Relaxed surfaces of Pt33Te31 (R3m)

Miller indices refer to the conventional cell with roughly a = 15.8 Å, c = 20.0 Å. A slab's termination, or an adsorbate's site, needn't be the most stable one. Unless it was free, the lattice is the bulk crystal's, which may come from another functional.

A (0001) slab (66 Pt and 62 Te atoms), relaxed in RPBE with the first 64 atoms held:
128
Lattice="16.2378 0 0 -8.1189 14.0623 0 0 0 25.495" pbc="T T F"
Te 4.059 2.344 5.928
Te 12.178 2.344 5.928
Te 8.119 2.362 5.878
Te -2.034 5.826 5.926
Te 2.034 5.826 5.926
Te 6.105 5.85 5.878
Te 10.133 5.85 5.878
Te -4.09 9.388 5.926
Te 4.09 9.388 5.926
Te 8.119 9.375 5.928
Te -2.056 12.911 5.926
Te 2.056 12.911 5.926
Te 0 2.325 5.98
Te -6.105 12.9 5.98
Te 6.105 12.9 5.98
Pt 8.119 0.037 7.107
Pt 6.097 3.52 7.121
Pt 10.141 3.52 7.121
Pt 4.091 7.013 7.107
Pt 8.119 7.022 7.121
Pt 12.147 7.013 7.107
Pt 0 9.375 7.08
Pt 0 0 7.217
Pt 4.038 0.026 7.175
Pt 12.2 0.026 7.175
Pt 2.041 3.484 7.175
Pt 14.197 3.484 7.175
Pt 0 6.777 7.229
Pt 6.122 10.553 7.175
Pt 10.115 10.553 7.175
Pt -2.25 10.674 7.229
Pt 2.25 10.674 7.229
Pt 6.09 1.19 8.628
Pt 10.148 1.19 8.628
Pt 4.075 4.679 8.628
Pt 8.119 4.687 8.62
Pt 12.162 4.679 8.628
Pt -2.087 8.17 8.591
Pt 2.087 8.17 8.591
Pt 6.104 8.193 8.628
Pt 10.133 8.193 8.628
Pt 0 11.785 8.591
Pt 2.02 1.166 8.708
Pt 14.218 1.166 8.708
Pt 0 4.53 8.734
Pt 8.119 11.73 8.708
Pt -4.196 11.797 8.734
Pt 4.196 11.797 8.734
Te 0 9.375 9.753
Te 4.069 2.349 9.88
Te 12.169 2.349 9.88
Te 8.119 2.352 9.854
Te -2.038 5.83 9.854
Te 2.038 5.83 9.854
Te 6.096 5.855 9.854
Te 10.141 5.855 9.854
Te -4.089 9.383 9.854
Te 4.089 9.383 9.854
Te 8.119 9.364 9.88
Te -2.051 12.912 9.854
Te 2.051 12.912 9.854
Te 0 2.273 10.017
Te -6.151 12.926 10.017
Te 6.151 12.926 10.017
Te 4.092 0.013 12.9
Te 8.119 0.004 12.897
Te 12.146 0.013 12.9
Te 2.057 3.537 12.9
Te 14.181 3.537 12.9
Te 4.063 7.029 12.897
Te 12.175 7.029 12.897
Te 0 7.052 12.852
Te -2.011 10.536 12.852
Te 2.011 10.536 12.852
Te 6.084 10.512 12.9
Te 10.154 10.512 12.9
Te 6.103 3.524 12.959
Te 10.135 3.524 12.959
Te 8.119 7.015 12.959
Pt 0 0 14.016
Pt 0 4.731 14.098
Pt -2.025 8.206 14.109
Pt 2.025 8.206 14.109
Pt -4.022 11.697 14.098
Pt 0 11.713 14.109
Pt 4.022 11.697 14.098
Pt 6.123 1.18 14.171
Pt 10.115 1.18 14.171
Pt 2.259 1.304 14.236
Pt 13.979 1.304 14.236
Pt 4.084 4.713 14.171
Pt 8.119 4.687 14.205
Pt 12.154 4.713 14.171
Pt 6.08 8.169 14.171
Pt 10.158 8.169 14.171
Pt 8.119 11.454 14.236
Pt 0 2.425 15.572
Pt -2.026 5.881 15.612
Pt 2.026 5.881 15.612
Pt -4.039 9.367 15.612
Pt 0 9.375 15.596
Pt 4.039 9.367 15.612
Pt -6.019 12.85 15.572
Pt 6.019 12.85 15.572
Pt -2.013 12.877 15.612
Pt 2.013 12.877 15.612
Pt 4.201 2.425 15.735
Pt 8.119 2.353 15.698
Pt 12.037 2.425 15.735
Pt 6.097 5.855 15.698
Pt 10.141 5.855 15.698
Pt 8.119 9.212 15.735
Te 0 0 16.67
Te 4.093 0.008 16.828
Te 12.145 0.008 16.828
Te 2.053 3.541 16.828
Te 14.185 3.541 16.828
Te 0 7.046 16.829
Te -2.017 10.539 16.829
Te 2.017 10.539 16.829
Te 6.079 10.514 16.828
Te 10.159 10.514 16.828
Te -4.043 7.041 16.859
Te 4.043 7.041 16.859
Te 0 14.043 16.859
Te 6.16 3.557 17.005
Te 10.077 3.557 17.005
Te 8.119 6.949 17.005

A (0001) slab with OH added as an adsorbate (1 H, 1 O, 66 Pt and 62 Te atoms), relaxed in RPBE with the first 64 atoms held:
130
Lattice="16.2378 0 0 -8.1189 14.0623 0 0 0 25.495" pbc="T T F"
Te 6.154 3.553 5.882
Te 10.083 3.553 5.882
Te 8.119 6.956 5.882
Te 4.093 0.01 6.044
Te 12.145 0.01 6.044
Te 2.055 3.54 6.044
Te 14.183 3.54 6.044
Te -4.045 7.04 6.018
Te 0 7.043 6.045
Te 4.045 7.04 6.018
Te -2.02 10.541 6.045
Te 2.02 10.541 6.045
Te 6.081 10.513 6.044
Te 10.157 10.513 6.044
Te 0 14.045 6.018
Te 0 0 6.19
Pt 4.194 2.422 7.154
Pt 8.119 2.353 7.184
Pt 12.043 2.422 7.154
Pt 6.097 5.855 7.184
Pt 10.141 5.855 7.184
Pt 8.119 9.219 7.154
Pt 0 2.426 7.3
Pt -2.028 5.878 7.264
Pt 2.028 5.878 7.264
Pt -4.042 9.367 7.264
Pt 0 9.375 7.274
Pt 4.042 9.367 7.264
Pt -6.018 12.849 7.3
Pt 6.018 12.849 7.3
Pt -2.014 12.879 7.264
Pt 2.014 12.879 7.264
Pt 6.124 1.18 8.717
Pt 10.114 1.18 8.717
Pt 2.249 1.299 8.658
Pt 13.988 1.299 8.658
Pt 4.084 4.714 8.717
Pt 8.119 4.687 8.679
Pt 12.154 4.714 8.717
Pt 6.079 8.169 8.717
Pt 10.159 8.169 8.717
Pt 8.119 11.465 8.658
Pt 0 0 8.838
Pt 0 4.729 8.781
Pt -2.023 8.207 8.767
Pt 2.023 8.207 8.767
Pt -4.023 11.698 8.781
Pt 0 11.711 8.767
Pt 4.023 11.698 8.781
Te 6.103 3.523 9.922
Te 10.135 3.523 9.922
Te 8.119 7.015 9.922
Te 4.093 0.01 9.968
Te 12.144 0.01 9.968
Te 2.055 3.54 9.968
Te 14.182 3.54 9.968
Te -4.057 7.033 9.975
Te 4.057 7.033 9.975
Te 0 7.055 10.017
Te -2.009 10.535 10.017
Te 2.009 10.535 10.017
Te 6.081 10.512 9.968
Te 10.157 10.512 9.968
Te 0 14.059 9.975
Te 0.016 2.262 12.901
Te -6.118 12.898 12.921
Te 6.147 12.897 12.922
Te 4.081 2.339 13.058
Te 8.135 2.346 13.075
Te 12.186 2.341 13.056
Te -2.018 5.822 13.095
Te 2.057 5.822 13.092
Te 6.112 5.847 13.073
Te 10.158 5.847 13.073
Te 8.135 9.347 13.061
Te -4.069 9.371 13.099
Te 4.098 9.366 13.099
Te -2.035 12.908 13.092
Te 2.064 12.905 13.095
Te 0.011 9.373 13.294
Pt 2.04 1.153 14.231
Pt 14.226 1.155 14.227
Pt 0.02 4.51 14.203
Pt 8.134 11.706 14.235
Pt -4.165 11.781 14.229
Pt 4.195 11.777 14.229
Pt 6.112 1.189 14.318
Pt 10.158 1.187 14.318
Pt 4.1 4.674 14.32
Pt 8.135 4.682 14.314
Pt 12.172 4.676 14.318
Pt 6.117 8.175 14.324
Pt 10.153 8.173 14.322
Pt -2.065 8.163 14.372
Pt 2.087 8.158 14.385
Pt 0.008 11.78 14.38
Pt 0.016 6.752 15.657
Pt -2.213 10.659 15.687
Pt 2.242 10.658 15.692
Pt -8.106 14.046 15.714
Pt 4.055 0.028 15.774
Pt 8.137 0.036 15.838
Pt 12.214 0.024 15.771
Pt 2.066 3.47 15.768
Pt 6.122 3.518 15.817
Pt 10.15 3.517 15.815
Pt 14.205 3.472 15.765
Pt 4.101 7.004 15.842
Pt 8.134 7.007 15.818
Pt 12.173 7.005 15.845
Pt 6.138 10.535 15.776
Pt 10.128 10.534 15.775
Pt 0.026 9.344 16.183
Te 0.015 2.313 16.942
Te -6.088 12.889 16.949
Te 4.087 2.345 17.023
Te 12.185 2.342 17.019
Te -2.006 5.808 17.013
Te 2.04 5.809 17.009
Te -4.073 9.385 17.015
Te 4.102 9.384 17.014
Te 8.133 9.354 17.026
Te -2.045 12.905 17.008
Te 2.078 12.902 17.01
Te 6.116 12.888 16.954
Te 8.137 2.362 17.075
Te 6.121 5.843 17.07
Te 10.149 5.842 17.067
O -0.129 9.173 18.162
H -0.551 9.989 18.488

A (0001) slab with OH added as an adsorbate (1 H, 1 O, 66 Pt and 62 Te atoms), relaxed in RPBE with the first 64 atoms held:
130
Lattice="16.2378 0 0 -8.1189 14.0623 0 0 0 25.495" pbc="T T F"
Te 6.154 3.553 5.882
Te 10.083 3.553 5.882
Te 8.119 6.956 5.882
Te 4.093 0.01 6.044
Te 12.145 0.01 6.044
Te 2.055 3.54 6.044
Te 14.183 3.54 6.044
Te -4.045 7.04 6.018
Te 0 7.043 6.045
Te 4.045 7.04 6.018
Te -2.02 10.541 6.045
Te 2.02 10.541 6.045
Te 6.081 10.513 6.044
Te 10.157 10.513 6.044
Te 0 14.045 6.018
Te 0 0 6.19
Pt 4.194 2.422 7.154
Pt 8.119 2.353 7.184
Pt 12.043 2.422 7.154
Pt 6.097 5.855 7.184
Pt 10.141 5.855 7.184
Pt 8.119 9.219 7.154
Pt 0 2.426 7.3
Pt -2.028 5.878 7.264
Pt 2.028 5.878 7.264
Pt -4.042 9.367 7.264
Pt 0 9.375 7.274
Pt 4.042 9.367 7.264
Pt -6.018 12.849 7.3
Pt 6.018 12.849 7.3
Pt -2.014 12.879 7.264
Pt 2.014 12.879 7.264
Pt 6.124 1.18 8.717
Pt 10.114 1.18 8.717
Pt 2.249 1.299 8.658
Pt 13.988 1.299 8.658
Pt 4.084 4.714 8.717
Pt 8.119 4.687 8.679
Pt 12.154 4.714 8.717
Pt 6.079 8.169 8.717
Pt 10.159 8.169 8.717
Pt 8.119 11.465 8.658
Pt 0 0 8.838
Pt 0 4.729 8.781
Pt -2.023 8.207 8.767
Pt 2.023 8.207 8.767
Pt -4.023 11.698 8.781
Pt 0 11.711 8.767
Pt 4.023 11.698 8.781
Te 6.103 3.523 9.922
Te 10.135 3.523 9.922
Te 8.119 7.015 9.922
Te 4.093 0.01 9.968
Te 12.144 0.01 9.968
Te 2.055 3.54 9.968
Te 14.182 3.54 9.968
Te -4.057 7.033 9.975
Te 4.057 7.033 9.975
Te 0 7.055 10.017
Te -2.009 10.535 10.017
Te 2.009 10.535 10.017
Te 6.081 10.512 9.968
Te 10.157 10.512 9.968
Te 0 14.059 9.975
Te 0.018 2.267 12.927
Te 6.165 12.913 12.927
Te 12.174 2.346 13.018
Te 4.098 2.358 13.049
Te 8.145 2.352 13.038
Te 10.155 5.832 13.038
Te 8.126 9.334 13.049
Te -6.128 12.913 12.955
Te -2.015 5.818 13.07
Te 2.053 5.821 13.071
Te 6.101 5.852 13.067
Te -4.075 9.357 13.077
Te 4.104 9.374 13.071
Te -2.022 12.913 13.077
Te 2.072 12.899 13.07
Te 0.016 9.366 13.163
Pt 2.055 1.175 14.226
Pt 14.206 1.173 14.223
Pt 0.018 4.524 14.216
Pt 8.129 11.695 14.226
Pt -4.154 11.773 14.196
Pt 4.21 11.784 14.216
Pt 6.136 1.201 14.298
Pt 10.158 1.179 14.289
Pt 4.088 4.682 14.319
Pt 8.129 4.682 14.288
Pt 12.177 4.675 14.289
Pt 10.147 8.148 14.298
Pt -2.067 8.158 14.338
Pt 2.104 8.16 14.343
Pt 6.108 8.181 14.319
Pt 0.021 11.773 14.338
Pt 16.196 0.024 15.706
Pt 0.024 6.769 15.711
Pt -2.224 10.659 15.716
Pt 2.269 10.657 15.711
Pt 4.131 0.046 15.762
Pt 8.152 0.027 15.819
Pt 12.197 0.019 15.759
Pt 2.059 3.476 15.778
Pt 6.12 3.526 15.802
Pt 10.153 3.513 15.782
Pt 14.201 3.49 15.759
Pt 4.1 7.008 15.842
Pt 8.126 6.999 15.802
Pt 12.171 6.989 15.819
Pt 0.025 9.36 15.837
Pt 6.138 10.541 15.778
Pt 10.145 10.462 15.762
Te -6.092 12.892 16.707
Te 0.001 2.339 16.967
Te 12.18 2.343 16.993
Te 4.089 2.357 17.021
Te 8.141 2.359 17.038
Te -2.009 5.823 17.016
Te 2.047 5.82 17.025
Te 10.147 5.832 17.038
Te 8.122 9.342 17.021
Te -4.038 9.352 17.031
Te 4.102 9.38 17.025
Te -1.999 12.884 17.031
Te 2.071 12.89 17.016
Te 6.093 12.892 16.967
Te 6.115 5.844 17.062
O -6.268 12.994 18.747
H -5.497 12.549 19.145

A (0001) slab with O2H added as an adsorbate (1 H, 2 O, 66 Pt and 62 Te atoms), relaxed in RPBE with the first 64 atoms held:
131
Lattice="16.2378 0 0 -8.1189 14.0623 0 0 0 25.495" pbc="T T F"
Te 6.154 3.553 5.882
Te 10.083 3.553 5.882
Te 8.119 6.956 5.882
Te 4.093 0.01 6.044
Te 12.145 0.01 6.044
Te 2.055 3.54 6.044
Te 14.183 3.54 6.044
Te -4.045 7.04 6.018
Te 0 7.043 6.045
Te 4.045 7.04 6.018
Te -2.02 10.541 6.045
Te 2.02 10.541 6.045
Te 6.081 10.513 6.044
Te 10.157 10.513 6.044
Te 0 14.045 6.018
Te 0 0 6.19
Pt 4.194 2.422 7.154
Pt 8.119 2.353 7.184
Pt 12.043 2.422 7.154
Pt 6.097 5.855 7.184
Pt 10.141 5.855 7.184
Pt 8.119 9.219 7.154
Pt 0 2.426 7.3
Pt -2.028 5.878 7.264
Pt 2.028 5.878 7.264
Pt -4.042 9.367 7.264
Pt 0 9.375 7.274
Pt 4.042 9.367 7.264
Pt -6.018 12.849 7.3
Pt 6.018 12.849 7.3
Pt -2.014 12.879 7.264
Pt 2.014 12.879 7.264
Pt 6.124 1.18 8.717
Pt 10.114 1.18 8.717
Pt 2.249 1.299 8.658
Pt 13.988 1.299 8.658
Pt 4.084 4.714 8.717
Pt 8.119 4.687 8.679
Pt 12.154 4.714 8.717
Pt 6.079 8.169 8.717
Pt 10.159 8.169 8.717
Pt 8.119 11.465 8.658
Pt 0 0 8.838
Pt 0 4.729 8.781
Pt -2.023 8.207 8.767
Pt 2.023 8.207 8.767
Pt -4.023 11.698 8.781
Pt 0 11.711 8.767
Pt 4.023 11.698 8.781
Te 6.103 3.523 9.922
Te 10.135 3.523 9.922
Te 8.119 7.015 9.922
Te 4.093 0.01 9.968
Te 12.144 0.01 9.968
Te 2.055 3.54 9.968
Te 14.182 3.54 9.968
Te -4.057 7.033 9.975
Te 4.057 7.033 9.975
Te 0 7.055 10.017
Te -2.009 10.535 10.017
Te 2.009 10.535 10.017
Te 6.081 10.512 9.968
Te 10.157 10.512 9.968
Te 0 14.059 9.975
Te 0.021 2.276 12.906
Te -6.114 12.906 12.919
Te 6.15 12.903 12.922
Te 4.09 2.343 13.055
Te 8.137 2.346 13.065
Te 12.188 2.343 13.054
Te -2.016 5.831 13.089
Te 2.055 5.836 13.091
Te 6.114 5.851 13.065
Te 10.161 5.851 13.064
Te -4.062 9.374 13.094
Te 4.097 9.375 13.098
Te 8.138 9.352 13.055
Te -2.02 12.899 13.098
Te 2.06 12.9 13.099
Te 0.019 9.371 13.249
Pt 2.046 1.162 14.228
Pt 14.232 1.162 14.226
Pt 0.02 4.529 14.206
Pt 8.138 11.711 14.23
Pt -4.161 11.783 14.223
Pt 4.198 11.783 14.228
Pt 6.118 1.185 14.316
Pt 10.158 1.187 14.314
Pt 4.1 4.683 14.31
Pt 8.138 4.683 14.303
Pt 12.176 4.682 14.309
Pt 6.119 8.179 14.315
Pt 10.159 8.179 14.315
Pt -2.046 8.171 14.367
Pt 2.08 8.175 14.376
Pt 0.021 11.752 14.4
Pt 0.018 6.783 15.652
Pt -2.212 10.657 15.686
Pt 2.25 10.658 15.699
Pt -8.099 14.052 15.711
Pt 4.063 0.026 15.77
Pt 8.137 0.028 15.836
Pt 12.217 0.03 15.768
Pt 2.07 3.479 15.764
Pt 6.123 3.52 15.805
Pt 10.153 3.521 15.805
Pt 14.208 3.481 15.762
Pt 4.097 7.012 15.832
Pt 8.139 7.009 15.808
Pt 12.18 7.013 15.832
Pt 6.145 10.539 15.771
Pt 10.136 10.538 15.77
Pt 0.017 9.377 16.252
Te 0.019 2.321 16.938
Te -6.082 12.892 16.946
Te 6.122 12.893 16.948
Te 4.091 2.346 17.015
Te 12.187 2.35 17.015
Te -2 5.819 17.004
Te 2.038 5.818 17.004
Te -4.068 9.386 17.013
Te 4.114 9.385 17.016
Te 8.141 9.355 17.018
Te -2.041 12.901 17.009
Te 2.083 12.91 17.009
Te 8.138 2.362 17.06
Te 6.122 5.847 17.054
Te 10.156 5.848 17.055
O -0.028 9.005 18.193
O -0.082 10.221 19.021
H 0.852 10.277 19.307

A (0001) slab with O2H added as an adsorbate (1 H, 2 O, 66 Pt and 62 Te atoms), relaxed in RPBE with the first 64 atoms held:
131
Lattice="16.2378 0 0 -8.1189 14.0623 0 0 0 25.495" pbc="T T F"
Te 4.059 2.344 5.928
Te 12.178 2.344 5.928
Te 8.119 2.362 5.878
Te -2.034 5.826 5.926
Te 2.034 5.826 5.926
Te 6.105 5.85 5.878
Te 10.133 5.85 5.878
Te -4.09 9.388 5.926
Te 4.09 9.388 5.926
Te 8.119 9.375 5.928
Te -2.056 12.911 5.926
Te 2.056 12.911 5.926
Te 0 2.325 5.98
Te -6.105 12.9 5.98
Te 6.105 12.9 5.98
Pt 8.119 0.037 7.107
Pt 6.097 3.52 7.121
Pt 10.141 3.52 7.121
Pt 4.091 7.013 7.107
Pt 8.119 7.022 7.121
Pt 12.147 7.013 7.107
Pt 0 9.375 7.08
Pt 0 0 7.217
Pt 4.038 0.026 7.175
Pt 12.2 0.026 7.175
Pt 2.041 3.484 7.175
Pt 14.197 3.484 7.175
Pt 0 6.777 7.229
Pt 6.122 10.553 7.175
Pt 10.115 10.553 7.175
Pt -2.25 10.674 7.229
Pt 2.25 10.674 7.229
Pt 6.09 1.19 8.628
Pt 10.148 1.19 8.628
Pt 4.075 4.679 8.628
Pt 8.119 4.687 8.62
Pt 12.162 4.679 8.628
Pt -2.087 8.17 8.591
Pt 2.087 8.17 8.591
Pt 6.104 8.193 8.628
Pt 10.133 8.193 8.628
Pt 0 11.785 8.591
Pt 2.02 1.166 8.708
Pt 14.218 1.166 8.708
Pt 0 4.53 8.734
Pt 8.119 11.73 8.708
Pt -4.196 11.797 8.734
Pt 4.196 11.797 8.734
Te 0 9.375 9.753
Te 4.069 2.349 9.88
Te 12.169 2.349 9.88
Te 8.119 2.352 9.854
Te -2.038 5.83 9.854
Te 2.038 5.83 9.854
Te 6.096 5.855 9.854
Te 10.141 5.855 9.854
Te -4.089 9.383 9.854
Te 4.089 9.383 9.854
Te 8.119 9.364 9.88
Te -2.051 12.912 9.854
Te 2.051 12.912 9.854
Te 0 2.273 10.017
Te -6.151 12.926 10.017
Te 6.151 12.926 10.017
Te 4.092 0.021 12.933
Te 8.121 0.028 12.924
Te 12.154 0.02 12.936
Te -2.05 3.55 12.933
Te 2.054 3.551 12.933
Te 4.075 7.037 12.924
Te 12.165 7.037 12.926
Te -0.001 7.074 12.884
Te -6.08 10.529 12.932
Te -2.003 10.543 12.882
Te 1.999 10.541 12.878
Te 6.082 10.535 12.936
Te 6.102 3.535 12.976
Te 10.139 3.532 12.975
Te 8.118 7.033 12.974
Pt 0.009 0.017 13.728
Pt 0.002 4.749 14.128
Pt -2.036 8.212 14.136
Pt 2.036 8.212 14.133
Pt -4.016 11.707 14.127
Pt 0 11.737 14.133
Pt 4.014 11.705 14.128
Pt 6.115 1.195 14.198
Pt 10.128 1.193 14.198
Pt 2.23 1.299 14.233
Pt 14.021 1.296 14.232
Pt 4.082 4.717 14.197
Pt 8.122 4.701 14.216
Pt 12.159 4.715 14.197
Pt 6.087 8.194 14.197
Pt 10.151 8.192 14.197
Pt 8.124 11.511 14.23
Pt 0.006 2.446 15.587
Pt -2.028 5.889 15.646
Pt 2.031 5.891 15.646
Pt -4.045 9.381 15.647
Pt 0.001 9.388 15.61
Pt 4.044 9.379 15.648
Pt -6.006 12.859 15.584
Pt -2.014 12.894 15.647
Pt 2.013 12.893 15.647
Pt 6.009 12.855 15.581
Pt 8.122 2.368 15.708
Pt 6.101 5.869 15.708
Pt 10.142 5.868 15.709
Pt 4.167 2.416 15.753
Pt 12.079 2.413 15.751
Pt 8.12 9.274 15.752
Te 16.226 0.001 16.543
Te 4.089 0.016 16.866
Te 8.119 0.006 16.885
Te 12.151 0.013 16.866
Te -2.042 3.549 16.867
Te 2.05 3.552 16.866
Te -4.05 7.05 16.885
Te 4.054 7.048 16.885
Te 0.001 7.064 16.856
Te -6.077 10.538 16.868
Te -2.012 10.549 16.854
Te 2.012 10.549 16.856
Te 6.077 10.534 16.867
Te 6.145 3.56 17.004
Te 10.102 3.558 17.003
Te 8.122 6.988 17.003
O 7.872 13.911 18.7
O 0.903 0.429 19.387
H 0.532 1.286 19.677

A (0001) slab (66 Pt and 62 Te atoms), relaxed in RPBE with the first 64 atoms held:
128
Lattice="16.2378 0 0 -8.1189 14.0623 0 0 0 25.495" pbc="T T F"
Te 6.154 3.553 5.882
Te 10.083 3.553 5.882
Te 8.119 6.956 5.882
Te 4.093 0.01 6.044
Te 12.145 0.01 6.044
Te 2.055 3.54 6.044
Te 14.183 3.54 6.044
Te -4.045 7.04 6.018
Te 0 7.043 6.045
Te 4.045 7.04 6.018
Te -2.02 10.541 6.045
Te 2.02 10.541 6.045
Te 6.081 10.513 6.044
Te 10.157 10.513 6.044
Te 0 14.045 6.018
Te 0 0 6.19
Pt 4.194 2.422 7.154
Pt 8.119 2.353 7.184
Pt 12.043 2.422 7.154
Pt 6.097 5.855 7.184
Pt 10.141 5.855 7.184
Pt 8.119 9.219 7.154
Pt 0 2.426 7.3
Pt -2.028 5.878 7.264
Pt 2.028 5.878 7.264
Pt -4.042 9.367 7.264
Pt 0 9.375 7.274
Pt 4.042 9.367 7.264
Pt -6.018 12.849 7.3
Pt 6.018 12.849 7.3
Pt -2.014 12.879 7.264
Pt 2.014 12.879 7.264
Pt 6.124 1.18 8.717
Pt 10.114 1.18 8.717
Pt 2.249 1.299 8.658
Pt 13.988 1.299 8.658
Pt 4.084 4.714 8.717
Pt 8.119 4.687 8.679
Pt 12.154 4.714 8.717
Pt 6.079 8.169 8.717
Pt 10.159 8.169 8.717
Pt 8.119 11.465 8.658
Pt 0 0 8.838
Pt 0 4.729 8.781
Pt -2.023 8.207 8.767
Pt 2.023 8.207 8.767
Pt -4.023 11.698 8.781
Pt 0 11.711 8.767
Pt 4.023 11.698 8.781
Te 6.103 3.523 9.922
Te 10.135 3.523 9.922
Te 8.119 7.015 9.922
Te 4.093 0.01 9.968
Te 12.144 0.01 9.968
Te 2.055 3.54 9.968
Te 14.182 3.54 9.968
Te -4.057 7.033 9.975
Te 4.057 7.033 9.975
Te 0 7.055 10.017
Te -2.009 10.535 10.017
Te 2.009 10.535 10.017
Te 6.081 10.512 9.968
Te 10.157 10.512 9.968
Te 0 14.059 9.975
Te 0.017 2.265 12.906
Te -6.135 12.919 12.907
Te 6.168 12.919 12.905
Te 4.091 2.346 13.035
Te 12.179 2.346 13.034
Te 8.135 9.35 13.035
Te 8.135 2.346 13.054
Te -2.024 5.819 13.062
Te 2.057 5.819 13.062
Te 6.113 5.848 13.054
Te 10.157 5.848 13.054
Te -4.077 9.376 13.062
Te 4.11 9.376 13.062
Te -2.037 12.909 13.062
Te 2.07 12.909 13.062
Te 0.017 9.368 13.157
Pt 2.046 1.165 14.218
Pt 14.225 1.165 14.216
Pt 0.016 4.523 14.195
Pt 8.135 11.712 14.218
Pt -4.179 11.79 14.196
Pt 4.212 11.79 14.195
Pt 6.112 1.185 14.298
Pt 10.158 1.185 14.298
Pt 4.097 4.676 14.298
Pt 8.135 4.681 14.293
Pt 12.173 4.676 14.298
Pt -2.071 8.163 14.326
Pt 2.104 8.163 14.326
Pt 6.12 8.18 14.298
Pt 10.151 8.18 14.298
Pt 0.016 11.778 14.326
Pt 12.21 0.02 15.75
Pt 14.209 3.482 15.75
Pt 0.016 6.773 15.686
Pt -2.231 10.665 15.686
Pt 2.264 10.666 15.686
Pt -8.103 14.056 15.701
Pt 4.061 0.02 15.751
Pt 8.135 0.026 15.816
Pt 2.062 3.483 15.75
Pt 6.117 3.516 15.794
Pt 10.153 3.516 15.794
Pt 4.104 7.008 15.816
Pt 8.135 7.011 15.794
Pt 12.167 7.008 15.816
Pt 0.017 9.368 15.834
Pt 6.136 10.539 15.75
Pt 10.134 10.539 15.751
Te 0.016 2.32 16.936
Te -6.087 12.892 16.936
Te 6.12 12.892 16.936
Te 4.08 2.34 16.994
Te 12.19 2.339 16.994
Te 8.135 2.354 17.041
Te -2.013 5.825 16.999
Te 2.045 5.826 16.999
Te 6.121 5.844 17.041
Te 10.15 5.844 17.041
Te -4.066 9.382 16.999
Te 4.099 9.382 16.999
Te 8.135 9.363 16.994
Te -2.037 12.896 16.999
Te 2.07 12.897 16.999
